Relaxed structures: amorphous SiO2/HfO2 with an oxide layer of 75% Sr and 25% Na

Each slab has the added oxide between SiO2 below and HfO2 above. Learned potentials melted, quenched and relaxed it. DFT then relaxed only its middle, for up to 12 steps.

A slab (Hf24Na2O103Si24Sr6), relaxed in r2SCAN:
159
Lattice="10.5 0 0 0 10.5 0 0 0 29" pbc="T T F"
O 1.71 0.561 5.282
O 2.025 3.406 5.41
O 8.828 3.955 5.721
O 2.77 6.049 5.672
O 9.518 6.581 5.662
O 4.935 7.755 5.785
O 2.35 8.626 5.79
O 10.242 9.147 5.756
Si 1.447 2 6.003
O 10.325 1.927 6.126
Si 1.227 9.735 6.125
O 7.623 1.511 6.231
Si 3.375 7.465 6.24
O 7.717 8.217 6.336
Si 2.111 4.739 6.386
Si 9.323 7.994 6.444
Si 8.882 2.516 6.498
Si 9.522 5.212 6.504
Si 6.15 8.318 6.756
O 5.924 9.937 6.849
O 0.576 4.932 6.884
Si 6.875 0.625 7.397
O 2.175 1.933 7.46
O 3.033 4.495 7.681
O 1.116 10.161 7.715
O 8.635 5.38 7.872
O 3.365 7.484 7.866
O 9.944 7.774 7.95
O 8.842 2.826 8.095
O 5.944 7.46 8.136
O 8.086 10.448 8.242
O 5.98 1.523 8.389
Si 1.67 0.915 8.613
Si 8.258 4.146 8.847
Si 4.543 7.228 8.955
O 6.67 3.954 9.07
Si 3.397 4.379 9.221
O 2.997 0.418 9.419
O 4.226 3.041 9.358
Si 5.779 2.676 9.536
O 4.342 5.693 9.542
Si 10.426 7.981 9.466
O 0.755 1.76 9.641
Si 8.451 10.088 9.749
O 1.501 7.889 9.762
O 9.909 9.497 9.889
O 2.091 4.112 10.172
O 8.944 4.153 10.308
O 9.655 6.897 10.322
O 4.057 8.04 10.329
Si 1.449 2.732 10.796
O 7.462 10.133 10.904
Si 3.3 0.439 11.047
Si 2.502 8.205 10.999
O 6.064 2.559 11.063
O 2.272 9.718 11.515
O 2.553 1.822 11.574
O 4.702 0.105 11.656
O 0.285 3.036 11.839
Si 9.386 3.867 11.881
O 7.629 6.772 11.914
Si 9.215 6.764 11.892
O 2.198 7.299 12.315
Sr 5.965 8.442 12.261
Sr 6.318 4.643 12.466
O 9.771 5.343 12.467
O 8.241 3.213 12.745
O 10.123 7.886 12.69
Sr 6.705 1.211 12.816
Na 1.326 0.694 13.464
Si 1.047 7.697 13.512
O 5.496 6.526 13.829
O 7.152 9.63 13.864
O 1.573 8.939 14.375
O 0.83 6.473 14.575
O 10.24 2.026 14.711
O 5.767 2.479 14.713
O 2.603 1.883 15.001
O 7.744 5.473 15.122
Si 6.234 6.158 15.244
Hf 9.623 6.262 15.627
O 9.008 8.139 15.608
Sr 3.622 7.438 15.732
Hf 7.249 9.261 15.697
Hf 4.383 1.767 15.909
Hf 0.973 2.678 15.913
Sr 7.918 2.89 15.929
O 5.136 5.292 16.037
O 5.252 10.261 15.962
O 6.288 7.549 16.084
O 10.246 4.34 16.502
Sr 0.467 9.603 16.559
O 8.318 0.255 16.727
O 3.465 3.162 17.247
O 0.333 1.396 17.268
O 3.299 0.69 17.547
O 2.96 5.984 17.536
O 10.104 6.651 17.514
O 6.058 1.684 17.588
Hf 4.589 4.745 17.949
O 4.127 8.38 18.035
Hf 4.947 10.129 18.018
O 6.602 4.352 18.079
O 6.856 9.304 18.254
Si 8.144 10.257 18.277
Hf 10.199 4.802 18.599
O 1.438 8.436 18.62
O 9.458 9.392 18.611
O 8.889 3.278 18.838
O 1.114 3.326 18.986
Na 6.723 6.983 18.952
Hf 3.104 2.019 19.09
Hf 2.965 7.162 19.109
Hf 10.312 1.78 19.154
Hf 6.616 2.716 19.174
Hf 10.249 7.684 19.293
O 8.217 0.902 19.454
O 4.691 3.31 19.491
O 4.68 6.032 19.581
O 8.825 6.054 19.592
O 4.729 0.705 19.71
O 1.471 0.818 19.723
O 1.153 6.039 19.671
O 3.11 2.026 21.307
O 6.611 2.034 21.312
O 10.104 2.03 21.301
O 3.119 7.275 21.302
O 6.626 7.282 21.306
O 10.109 7.276 21.297
O 3.116 4.748 21.503
O 10.114 4.748 21.499
O 6.615 4.754 21.509
O 3.117 9.999 21.494
O 6.616 10.004 21.502
O 10.112 10.003 21.491
Hf 1.363 0.615 21.78
Hf 4.866 0.618 21.793
Hf 8.363 0.622 21.786
Hf 1.365 5.861 21.784
Hf 4.866 5.866 21.791
Hf 8.368 5.869 21.788
Hf 3.111 3.277 22.895
Hf 6.612 3.284 22.899
Hf 10.111 3.278 22.89
Hf 3.117 8.529 22.885
Hf 6.621 8.531 22.891
Hf 10.116 8.53 22.881
O 1.356 1.981 23.256
O 4.858 1.984 23.268
O 8.364 1.988 23.264
O 1.363 4.424 23.318
O 4.86 4.427 23.323
O 8.365 4.432 23.32
O 1.365 7.233 23.25
O 4.871 7.234 23.261
O 8.375 7.238 23.263
O 1.366 9.675 23.305
O 4.866 9.675 23.315
O 8.368 9.681 23.313

A slab (Hf24Na2O103Si24Sr6), relaxed in r2SCAN:
159
Lattice="10.5 0 0 0 10.5 0 0 0 29" pbc="T T F"
O 8.546 9.016 5.192
O 9.991 1.163 5.389
O 8.214 6.169 5.422
O 1.482 3.083 5.817
O 9.409 3.753 5.835
Si 9.007 10.452 5.944
O 6.736 4.058 6.018
Si 7.879 7.685 5.956
O 2.165 5.665 6.101
O 6.249 7.796 6.111
O 7.59 0.715 6.16
Si 10.462 2.546 6.178
Si 8.198 4.75 6.265
O 4.088 3.887 6.438
O 3.49 7.952 6.404
Si 2.477 4.132 6.586
O 5.176 10.099 6.627
Si 4.969 8.501 6.849
Si 2.273 7.023 6.999
O 0.841 7.789 7.048
Si 5.566 3.624 7.066
Si 6.334 0.602 7.179
O 9.816 9.944 7.269
O 5.664 2.043 7.379
O 8.616 7.689 7.393
O 10.492 2.224 7.761
Si 10.016 8.405 7.77
O 8.33 4.993 7.882
O 2.137 4.033 8.17
O 4.992 8.235 8.438
O 6.987 0.029 8.544
O 5.89 4.426 8.465
O 2.608 6.528 8.524
Si 7.31 4.896 9.146
O 2.578 9.28 9.096
Si 2.458 5.141 9.305
O 10.447 8.575 9.327
Si 10.407 1.867 9.353
Si 4.009 8.732 9.601
O 0.879 0.605 9.652
O 8.928 1.497 9.87
Si 1.153 9.532 9.869
O 7.162 6.296 10.003
Si 6.5 10.254 10.072
O 7.655 3.726 10.231
O 3.659 4.554 10.203
O 4.863 9.99 10.243
O 1.216 5.455 10.278
O 0.334 3.063 10.359
O 3.841 7.549 10.645
O 7.276 8.944 10.658
O 6.625 1.178 10.829
Si 7.913 2.249 10.937
Si 7.215 7.392 11.237
Si 0.754 4.297 11.311
O 1.402 9.219 11.413
Si 3.631 4.281 11.825
O 8.538 7.122 12.131
Sr 4.07 0.993 12.223
O 2.07 3.805 12.162
O 10.143 5.004 12.21
Si 4.24 7.213 12.177
O 5.876 7.352 12.195
O 4.674 3.229 12.347
O 8.277 2.307 12.474
O 3.901 5.703 12.514
Si 1.608 8.645 12.928
Si 9.706 6.361 13.039
O 3.188 8.147 13.011
O 0.476 7.474 13.181
O 5.779 10.416 13.407
Na 6.642 4.009 13.472
Sr 8.071 0.093 13.919
O 1.477 9.946 13.86
O 9.258 5.864 14.465
O 3.992 1.265 14.762
Si 5.16 0.106 14.89
O 3.491 5.967 15.203
O 4.203 9.378 15.346
O 8.191 8.831 15.424
Hf 2.307 0.117 15.649
Sr 3.747 3.699 15.695
O 6.19 4.383 15.665
O 6.36 0.323 15.943
Sr 10.083 3.771 15.943
O 1.752 2.128 16.045
Sr 10.181 7.571 16.03
Hf 3.774 7.505 16.176
O 1.992 8.61 16.253
O 0.823 5.482 16.703
O 5.726 7.335 16.842
O 0.785 0.066 16.969
Hf 7.141 9.043 17.06
Hf 6.71 5.436 17.155
Na 6.95 1.875 17.677
O 8.231 4.157 17.651
O 3.176 0.267 17.757
O 8.143 7.227 17.786
O 8.345 10.454 17.814
O 2.658 3.745 18.038
O 3.008 7.18 18.028
Hf 1.574 1.773 18.12
Hf 1.759 9.131 18.325
O 10.372 2.7 18.372
Hf 1.668 5.651 18.436
O 5.362 4.897 18.482
O 0.406 7.68 18.585
O 5.692 9.534 18.695
O 5.264 2.042 19.119
O 0.695 0.135 19.345
Hf 4.377 0.274 19.459
Hf 9.237 0.253 19.522
Hf 4.079 3.643 19.518
Hf 9.084 3.823 19.461
O 10.484 5.334 19.523
Hf 9.204 7.085 19.529
Sr 4.955 7.25 19.496
O 2.795 1.954 19.948
O 3.021 9.154 19.947
O 8.269 1.989 20.001
O 7.971 5.521 20.044
O 2.996 5.37 20.063
O 8.455 8.934 20.053
O 4.138 0.219 21.667
O 9.39 0.222 21.676
O 4.136 3.723 21.669
O 9.386 3.725 21.676
O 4.138 7.222 21.667
O 9.389 7.221 21.675
O 1.61 0.227 21.867
O 6.862 0.229 21.867
O 1.608 3.726 21.864
O 6.861 3.728 21.867
O 1.611 7.226 21.866
O 6.862 7.228 21.869
Hf 2.724 1.977 22.152
Hf 7.976 1.977 22.159
Hf 2.725 5.476 22.152
Hf 7.977 5.477 22.161
Hf 2.726 8.976 22.152
Hf 7.978 8.977 22.16
Hf 0.142 0.226 23.259
Hf 5.389 0.225 23.252
Hf 0.142 3.726 23.258
Hf 5.389 3.726 23.253
Hf 0.141 7.225 23.258
Hf 5.389 7.226 23.254
O 4.094 1.974 23.622
O 9.346 1.977 23.632
O 4.096 5.477 23.624
O 9.347 5.478 23.634
O 4.096 8.974 23.625
O 9.348 8.973 23.633
O 1.287 1.977 23.68
O 6.535 1.976 23.68
O 1.289 5.475 23.679
O 6.536 5.476 23.681
O 1.288 8.977 23.679
O 6.536 8.979 23.68

A slab (Hf24Na2O103Si24Sr6), relaxed in r2SCAN:
159
Lattice="10.5 0 0 0 10.5 0 0 0 29" pbc="T T F"
O 1.194 2.421 5.239
O 9.444 0.815 5.598
O 1.853 4.984 5.621
O 3.773 2.955 5.664
O 1.628 7.661 5.716
O 3.962 6.274 5.943
O 5.391 8.342 5.873
O 7.312 9.922 5.897
O 5.031 0.62 6.013
Si 2.246 3.444 5.956
O 1.341 10.381 6.017
Si 0.433 1.247 6.06
O 9.752 8.802 6.187
Si 2.404 6.354 6.311
O 6.418 5.698 6.444
Si 8.786 10.09 6.45
Si 0.856 8.887 6.455
Si 5.823 9.786 6.486
Si 4.861 2.137 6.571
O 6.269 3.005 6.583
Si 5.295 6.881 6.586
Si 6.443 4.4 7.436
O 0.125 1.775 7.564
O 2.088 3.343 7.555
O 2.34 6.485 7.941
O 4.353 1.982 8.122
O 1.108 8.76 8.052
O 5.719 9.681 8.115
O 8.699 10.322 8.065
O 5.27 7.155 8.188
O 5.158 4.375 8.431
Si 0.986 2.712 8.544
O 7.704 4.504 8.467
Si 1.553 7.498 8.954
O 7.55 7.998 8.971
Si 5.941 8.342 9.044
O 0.121 3.906 9.191
Si 4.886 2.981 9.3
O 0.296 6.556 9.331
Na 8.483 1.801 9.377
Si 8.56 9.266 9.384
O 1.474 1.775 9.726
Si 7.568 5.245 9.941
O 6.26 2.576 10.07
Si 0.106 5.188 10.177
O 9.79 8.82 10.199
O 7.54 10.226 10.238
O 2.379 8.041 10.285
O 3.702 2.942 10.415
O 5.415 8.741 10.509
O 9.002 5.319 10.629
O 6.275 5.681 10.624
O 3.236 0.181 10.659
Si 2.679 1.693 10.79
Si 6.438 9.751 11.34
O 1.088 5.245 11.4
Si 2.507 9.39 11.376
O 8.281 2.024 11.662
Si 6.699 2.106 11.674
O 5.875 0.666 11.868
Sr 3.462 5.752 11.913
O 1.086 9.73 11.966
O 2.079 2.007 12.241
Sr 10.482 7.571 12.192
O 7.136 8.753 12.387
O 3.472 8.919 12.619
O 6.038 3.169 12.689
Sr 10.02 0.884 13.091
O 3.264 4.039 13.589
Si 2.49 2.627 13.71
O 2.334 6.931 13.729
O 9.305 8.744 13.912
Si 7.705 9.006 13.902
Si 2.851 8.399 14.092
O 7.543 0.077 14.177
O 3.686 1.75 14.403
O 1.108 2.555 14.506
Hf 5.198 3.147 14.485
O 6.783 8.01 14.825
O 1.73 9.323 14.826
O 4.166 8.452 15.131
Na 2.577 5.433 15.419
O 6.248 2.035 15.602
O 5.057 4.794 15.623
O 9.771 0.835 15.689
O 9.258 3.644 15.903
O 10.12 6.927 15.862
Si 5.633 8.396 15.914
Hf 10.325 8.897 15.91
Hf 7.673 0.659 16.136
Sr 3.591 0.241 16.262
Hf 0.28 2.427 16.41
O 5.918 9.886 16.515
O 8.538 9.335 16.669
Hf 9.568 5.304 16.817
O 1.095 4.565 16.947
O 2.064 1.748 17.134
O 5.519 7.426 17.204
Hf 5.43 5.265 17.463
O 7.596 5.412 17.646
O 0.887 8.932 17.57
O 7.513 1.505 18.007
O 3.528 5.714 18.2
O 5.301 3.567 18.384
O 10.404 2.025 18.483
Sr 7.402 8.792 18.741
O 4.015 1.028 18.849
O 10.027 4.975 18.79
Hf 1.658 5.158 18.838
Hf 2.018 1.581 19.089
Hf 5.736 1.88 19.284
O 9.246 7.316 19.31
Hf 0.212 8.674 19.42
O 9.358 10.155 19.533
Hf 8.804 1.509 19.59
Hf 8.226 5.485 19.579
Sr 4.106 7.692 19.621
O 1.958 3.472 19.847
O 1.632 7.008 19.833
O 6.666 6.752 19.913
O 1.6 10.334 19.934
O 6.847 0.29 20.01
O 7.501 3.371 19.983
O 0.199 1.724 21.565
O 5.449 1.723 21.566
O 0.198 5.226 21.564
O 5.448 5.226 21.565
O 0.198 8.726 21.563
O 5.448 8.723 21.564
O 2.727 1.717 21.761
O 7.977 1.718 21.762
O 2.727 5.216 21.76
O 7.977 5.216 21.763
O 2.727 8.717 21.76
O 7.977 8.717 21.76
Hf 1.614 3.467 22.049
Hf 6.864 3.468 22.05
Hf 1.615 6.967 22.047
Hf 6.864 6.967 22.049
Hf 1.613 10.467 22.049
Hf 6.864 10.466 22.048
Hf 4.199 5.216 23.15
Hf 9.45 5.217 23.149
Hf 4.2 8.716 23.149
Hf 9.45 8.717 23.149
Hf 4.2 1.716 23.151
Hf 9.451 1.718 23.15
O 0.245 3.472 23.519
O 5.495 3.471 23.522
O 0.246 6.972 23.52
O 5.495 6.972 23.522
O 0.245 10.472 23.522
O 5.495 10.469 23.521
O 3.054 3.466 23.575
O 8.305 3.467 23.577
O 3.054 6.966 23.573
O 8.305 6.967 23.574
O 3.055 10.466 23.575
O 8.305 10.467 23.573

A slab (Hf24Na2O103Si24Sr6), relaxed in r2SCAN:
159
Lattice="10.5 0 0 0 10.5 0 0 0 29" pbc="T T F"
O 4.05 3.231 5.253
O 6.595 4.036 5.325
O 1.349 4.02 5.505
O 7.47 6.649 5.516
O 6.12 1.372 5.662
O 3.249 5.728 5.735
O 5.039 7.69 5.67
Si 5.555 2.891 5.837
O 9.084 4.483 5.924
O 6.96 9.418 5.872
Si 2.902 4.169 5.985
Si 7.578 5.099 6.089
Si 6.583 7.89 6.152
O 8.576 0.774 6.344
Si 0.034 3.964 6.489
Si 3.808 7.034 6.499
Si 7.029 0.372 6.598
O 2.605 8.134 6.609
O 0.534 10.145 6.841
O 0.008 2.388 6.877
Si 9.966 0.881 7.154
O 5.448 2.96 7.444
Si 1.488 8.949 7.495
O 2.979 3.756 7.576
O 6.995 5.216 7.625
O 0.316 5.029 7.681
O 6.71 7.757 7.776
O 4.504 6.445 7.873
O 0.514 7.755 8.051
O 6.599 0.377 8.223
Si 6.077 6.374 8.343
Si 4.164 3.02 8.4
O 2.411 9.719 8.581
O 9.461 0.794 8.683
Si 0.559 6.25 8.692
O 3.743 1.508 8.809
Si 2.638 0.534 9.509
O 9.7 5.934 9.648
O 1.907 6.157 9.589
O 9.91 3.222 9.699
O 4.832 3.753 9.687
Si 6.67 10.188 9.672
O 1.264 1.331 9.836
Si 10.164 1.647 9.89
O 6.04 6.102 9.93
O 5.358 9.307 9.916
O 8.071 9.458 10.147
O 7.589 4.143 10.381
Si 9.226 4.533 10.444
Si 6.024 4.56 10.489
O 3.292 0.055 10.92
O 6.822 0.81 10.927
O 3.508 7.875 10.876
Si 2.316 6.801 11.068
Si 4.296 9.235 11.173
O 9.466 1.093 11.263
Si 8.234 0.011 11.463
Na 9.274 7.726 11.632
O 1.032 7.381 11.785
O 9.697 4.618 11.938
O 5.443 4.359 11.989
O 2.987 5.59 11.989
Sr 5.016 1.573 12.632
O 4.961 9.516 12.586
O 8.326 9.685 12.781
Si 4.23 5.056 12.927
Na 8.836 2.799 13.085
Sr 0.541 5.829 13.507
O 3.586 3.639 13.632
O 4.985 6.024 13.916
O 8.715 7.063 13.905
O 6.865 1.573 13.993
Sr 6.613 8.481 14.128
O 0.819 3.518 14.535
O 8.509 4.421 14.609
Si 2.41 3.742 14.903
Si 8.508 5.991 15.07
O 2.527 5.306 15.232
Si 7.529 1.381 15.444
O 9.169 1.793 15.423
Sr 5.336 4.497 15.907
O 2.862 2.622 15.954
Hf 9.853 3.677 16.003
O 7.175 6.288 15.973
O 7.476 10.295 15.975
O 9.816 5.892 16.102
Sr 9.951 10.006 16.198
O 6.948 2.594 16.412
Sr 2.078 6.248 17.383
O 0.795 3.908 17.467
O 0.852 8.418 17.666
O 0.97 0.817 17.766
O 8.789 8.114 17.827
O 3.608 4.223 17.892
O 8.794 4.179 17.853
O 3.564 8.253 17.892
O 3.514 0.846 18.032
Hf 2.339 2.568 18.019
Hf 7.761 6.226 17.98
O 8.776 0.882 18.119
O 6.284 0.86 18.159
O 6.316 4.767 18.321
Hf 7.4 2.594 18.424
O 6.36 7.625 18.375
Hf 2.226 9.73 18.388
Hf 7.393 9.655 18.408
Hf 10.208 4.355 19.424
O 0.657 6.136 19.358
Hf 10.18 7.956 19.389
Hf 10.205 0.955 19.535
Hf 4.72 4.324 19.523
Hf 4.717 8.001 19.484
Hf 4.858 0.907 19.557
O 0.856 2.663 19.634
O 5.981 2.674 19.824
O 8.677 6.154 19.829
O 5.969 9.633 19.835
O 3.471 2.641 19.929
O 3.895 6.169 19.931
O 0.796 9.688 19.861
O 8.805 2.679 19.987
O 8.73 9.611 19.959
O 3.473 9.678 20.032
O 4.683 0.91 21.639
O 9.932 0.911 21.632
O 4.681 4.407 21.64
O 9.93 4.408 21.634
O 4.678 7.905 21.633
O 9.928 7.906 21.628
O 2.153 0.91 21.833
O 7.4 0.906 21.829
O 2.151 4.408 21.834
O 7.4 4.405 21.832
O 2.147 7.908 21.822
O 7.398 7.907 21.822
Hf 3.267 2.659 22.124
Hf 8.516 2.656 22.117
Hf 3.264 6.159 22.117
Hf 8.514 6.157 22.111
Hf 3.264 9.657 22.115
Hf 8.514 9.656 22.109
Hf 0.678 0.906 23.22
Hf 5.929 0.904 23.224
Hf 0.675 4.407 23.222
Hf 5.928 4.406 23.225
Hf 0.675 7.907 23.214
Hf 5.927 7.904 23.217
O 1.821 2.658 23.647
O 4.63 2.66 23.603
O 7.073 2.654 23.643
O 9.879 2.659 23.594
O 1.82 6.16 23.641
O 4.629 6.16 23.595
O 7.072 6.158 23.639
O 9.877 6.162 23.59
O 1.822 9.654 23.639
O 4.63 9.655 23.589
O 7.074 9.653 23.639
O 9.879 9.658 23.585

A slab (Hf24Na2O103Si24Sr6), relaxed in r2SCAN:
159
Lattice="10.5 0 0 0 10.5 0 0 0 29" pbc="T T F"
O 5.556 5.339 5.39
O 2.915 6.08 5.417
O 3.831 10.454 5.43
O 4.749 7.971 5.511
O 6.627 9.704 5.534
O 1.243 9.675 5.665
O 7.293 3.114 5.943
Si 4.431 6.442 5.896
O 9.223 9.119 5.933
O 0.517 7.113 6.049
Si 5.069 9.499 5.97
O 1.045 4.351 6.051
Si 2.395 0.167 6.228
O 1.891 1.73 6.283
Si 1.555 5.878 6.307
O 9.864 2.401 6.354
Si 6.113 4.17 6.389
Si 0.204 8.68 6.441
Si 7.862 9.688 6.611
Si 0.844 2.901 6.787
Si 8.362 2.306 6.92
O 4.822 3.277 6.861
O 8.015 0.734 7.099
O 4.457 6.346 7.51
O 5.171 9.845 7.569
O 6.718 4.893 7.728
O 2.683 10.059 7.715
O 7.599 8.615 7.825
O 1.917 5.953 7.888
O 0.293 8.938 8.048
Si 4.509 2.993 8.441
O 8.348 3.036 8.391
O 0.941 3.118 8.401
O 3.85 1.557 8.64
Si 3.371 5.82 8.573
Si 4.021 10.445 8.55
Si 7.117 3.914 8.971
O 3.652 4.265 8.99
O 9.349 6.664 9.051
Si 10.136 8.132 9.292
O 5.874 2.979 9.354
O 5.9 7.616 9.437
Si 7.346 8.525 9.534
O 8.987 9.127 9.821
O 3.534 6.731 9.901
Si 1.142 3.303 9.974
O 4.068 10.011 10.078
O 7.747 4.75 10.213
O 1.192 4.882 10.3
O 6.706 9.873 10.317
Si 8.574 6.14 10.408
O 0.742 7.64 10.391
O 2.384 2.528 10.723
Si 4.978 7.037 10.656
O 0.02 2.454 10.886
O 7.719 7.39 10.907
Na 8.828 0.54 10.962
Si 5.298 9.851 11.118
Si 0.792 6.195 11.191
O 9.698 5.789 11.562
O 5.26 5.864 11.681
O 4.896 8.374 11.727
Si 1.373 1.749 11.829
O 1.306 0.189 11.952
O 5.326 0.434 12.296
O 1.735 6.372 12.424
O 7.778 1.512 12.812
Sr 9.159 3.532 12.813
Sr 3.379 4.621 12.94
Sr 2.345 8.68 12.959
O 1.396 2.609 13.169
Si 6.443 0.912 13.451
Sr 6.178 7.169 13.704
O 6.691 9.948 14.246
O 5.627 1.939 14.416
O 5.274 5.033 14.58
O 4.133 7.941 14.71
O 10.128 3.864 14.851
O 2.447 5.709 14.968
O 1.144 9.433 14.973
Sr 0.48 1.437 15.164
Hf 5.707 3.51 15.702
Si 7.436 9.587 15.681
O 8.743 0.057 15.847
O 7.854 8.011 15.783
Hf 0.875 4.923 15.851
O 0.05 6.951 15.928
Si 0.847 8.385 16.147
O 2.032 3.209 16.185
O 7.555 3.574 16.158
Hf 3.695 6.759 16.201
Sr 4.015 10.192 16.588
O 2.27 8.094 16.899
O 6.501 9.985 16.961
O 4.904 2.212 17.221
O 4.683 4.881 17.226
O 10.332 8.937 17.324
O 4.857 8 17.357
O 10.082 1.794 17.462
O 9.795 5.002 17.472
Hf 8.962 7.155 17.527
O 2.055 5.381 17.711
Hf 8.627 3.268 17.802
Hf 3.155 3.361 17.804
Hf 8.933 10.424 17.904
O 2.448 1.248 18.078
O 7.234 6.334 18.151
O 7.72 1.409 18.46
O 8.055 8.728 18.615
Hf 6.006 8.591 18.818
Hf 5.873 1.829 19.026
O 7.088 3.672 19.004
Hf 5.802 5.25 18.983
Hf 0.843 1.73 19.094
Hf 0.628 5.105 19.095
Na 1.326 8.64 19.088
O 10.126 6.859 19.332
O 5.12 10.414 19.343
O 1.915 3.463 19.363
O 10.188 0.077 19.516
O 9.922 3.431 19.529
O 4.63 3.451 19.533
O 4.942 6.964 19.626
O 0.761 1.707 21.185
O 6.011 1.707 21.183
O 0.762 5.207 21.188
O 6.012 5.208 21.185
O 0.765 8.702 21.19
O 6.013 8.705 21.186
O 3.485 1.715 21.379
O 8.734 1.706 21.378
O 3.483 5.218 21.381
O 8.735 5.21 21.381
O 3.485 8.712 21.381
O 8.736 8.706 21.381
Hf 4.599 3.466 21.667
Hf 9.85 3.458 21.668
Hf 4.602 6.964 21.669
Hf 9.854 6.958 21.673
Hf 4.6 10.463 21.667
Hf 9.85 10.457 21.668
Hf 2.014 1.713 22.769
Hf 7.262 1.706 22.768
Hf 2.014 5.214 22.773
Hf 7.265 5.207 22.77
Hf 2.017 8.711 22.774
Hf 7.266 8.706 22.77
O 0.718 3.463 23.143
O 5.968 3.462 23.142
O 0.723 6.958 23.148
O 5.973 6.959 23.143
O 0.719 10.463 23.143
O 5.967 10.461 23.142
O 3.161 3.465 23.193
O 8.41 3.455 23.191
O 3.166 6.965 23.2
O 8.415 6.959 23.198
O 3.16 10.464 23.192
O 8.41 10.457 23.192

A slab (Hf24Na2O103Si24Sr6), relaxed in r2SCAN:
159
Lattice="10.5 0 0 0 10.5 0 0 0 28" pbc="T T F"
O 7.792 6.409 5.093
O 9.318 0.576 5.206
O 6.5 4.325 5.245
O 5.131 6.697 5.2
O 0.735 9.336 5.23
O 4.4 3.028 5.283
O 9.634 3.344 5.376
O 7.236 1.981 5.531
O 1.735 3.892 5.468
O 2.828 7.731 5.489
O 10.344 5.91 5.583
Si 6.416 5.857 5.667
Si 5.953 2.95 5.847
O 9.013 8.357 5.846
Si 8.843 1.992 5.866
Si 9.833 9.723 5.942
Si 0.259 4.372 5.987
Si 9.035 6.769 6.048
Si 2.049 9.017 6.087
Si 3.193 3.701 6.196
O 2.794 10.474 6.195
Si 3.943 6.858 6.303
O 3.531 5.275 6.677
O 3.059 2.506 7.318
O 6.294 5.914 7.296
O 9.304 1.963 7.435
O 5.747 2.725 7.436
Si 2.815 0.906 7.548
O 4.352 7.884 7.539
O 9.842 10.011 7.542
O 0.318 4.396 7.614
O 8.743 6.346 7.62
O 1.593 8.544 7.57
O 1.346 0.961 8.238
Si 10.226 0.905 8.269
O 3.918 0.04 8.433
Si 7.461 5.685 8.398
O 7.516 4.09 8.715
Si 4.276 8.955 8.774
O 1.708 6.268 8.88
Si 6.17 3.178 8.974
Si 0.652 5.058 9.013
Si 1.624 7.889 9.062
O 5.739 8.921 9.44
O 6.96 6.487 9.709
O 3.041 8.405 9.721
O 9.847 0.94 9.82
O 4.971 3.849 9.768
O 9.872 5.521 9.938
O 6.853 2.087 10.032
O 0.344 8.237 9.962
O 0.999 3.818 10.064
Si 6.746 7.996 10.347
O 8.213 8.707 10.379
Na 3.251 2.389 10.498
Si 10.229 4.344 11.049
Si 9.652 8.325 11.107
O 8.875 3.511 11.221
Si 9.903 0.738 11.415
Si 7.664 2.439 11.391
Sr 5.174 5.369 11.641
O 6.022 7.714 11.737
O 10.124 9.715 11.904
O 8.398 1.103 11.951
O 0.492 1.65 12.148
O 2.941 0.538 12.239
O 9.44 7.235 12.205
O 0.417 4.781 12.424
O 2.542 3.146 12.636
O 6.693 3.055 12.572
O 3.014 5.742 12.587
Si 1.991 1.597 12.961
Si 1.963 4.626 13.079
Sr 3.183 8.834 13.419
Sr 6.948 8.81 13.69
O 6.437 0.813 14.014
Si 6.732 2.439 14.133
Sr 10.239 6.522 14.351
O 1.658 1.37 14.502
O 1.622 4.806 14.629
O 5.142 7.542 14.714
Sr 10.235 10.443 14.752
O 8.133 2.776 14.865
O 1.348 8.404 14.922
O 5.454 2.886 15.038
Na 3.702 5.797 14.973
O 8.766 8.377 15.064
O 4.035 9.734 15.518
Hf 5.269 0.703 15.699
Sr 1.628 3.122 16.387
O 6.625 9.685 16.38
Hf 5.075 8.2 16.577
O 10.083 1.573 16.691
O 3.792 1.737 16.805
O 3.742 4.55 16.766
O 10.317 6.961 16.849
Hf 8.503 2.852 16.913
O 6.828 7.1 16.88
O 3.243 7.233 16.868
Hf 1.446 8.259 16.899
O 6.648 1.667 16.994
Hf 8.559 8.264 17.017
O 10.249 9.502 16.991
O 9.739 4.317 17.241
O 7.002 4.257 17.335
Hf 5.161 3.313 17.374
O 1.89 9.879 18.028
O 4.901 9.916 18.186
Hf 10.332 0.514 18.364
O 1.653 4.65 18.435
Hf 3.314 5.77 18.384
Hf 6.725 0.319 18.494
Hf 3.299 0.676 18.478
Hf 10.486 5.716 18.458
Hf 6.661 5.899 18.484
O 8.367 9.713 18.53
O 8.564 1.842 18.825
O 8.553 6.821 18.84
O 5.059 7.17 18.802
O 1.5 1.747 18.876
O 5.019 4.64 18.9
O 1.513 7.173 18.86
O 5.067 1.913 18.987
O 3.293 5.946 20.547
O 6.794 5.946 20.549
O 10.292 5.945 20.547
O 3.29 0.694 20.555
O 6.791 0.695 20.557
O 10.293 0.693 20.555
O 3.289 3.22 20.742
O 6.791 3.221 20.745
O 10.293 3.22 20.745
O 3.297 8.473 20.744
O 6.795 8.474 20.741
O 10.292 8.472 20.745
Hf 1.541 2.103 21.037
Hf 5.04 2.106 21.035
Hf 8.541 2.105 21.036
Hf 1.545 7.357 21.028
Hf 5.045 7.357 21.028
Hf 8.543 7.356 21.031
Hf 3.292 4.693 22.131
Hf 6.792 4.693 22.132
Hf 10.294 4.692 22.132
Hf 3.295 9.94 22.138
Hf 6.794 9.941 22.138
Hf 10.293 9.94 22.139
O 1.54 0.733 22.513
O 5.038 0.738 22.511
O 8.544 0.736 22.511
O 1.541 5.986 22.5
O 5.043 5.988 22.502
O 8.545 5.986 22.504
O 1.543 3.543 22.562
O 5.04 3.547 22.556
O 8.541 3.545 22.56
O 1.545 8.791 22.558
O 5.047 8.794 22.56
O 8.541 8.792 22.563
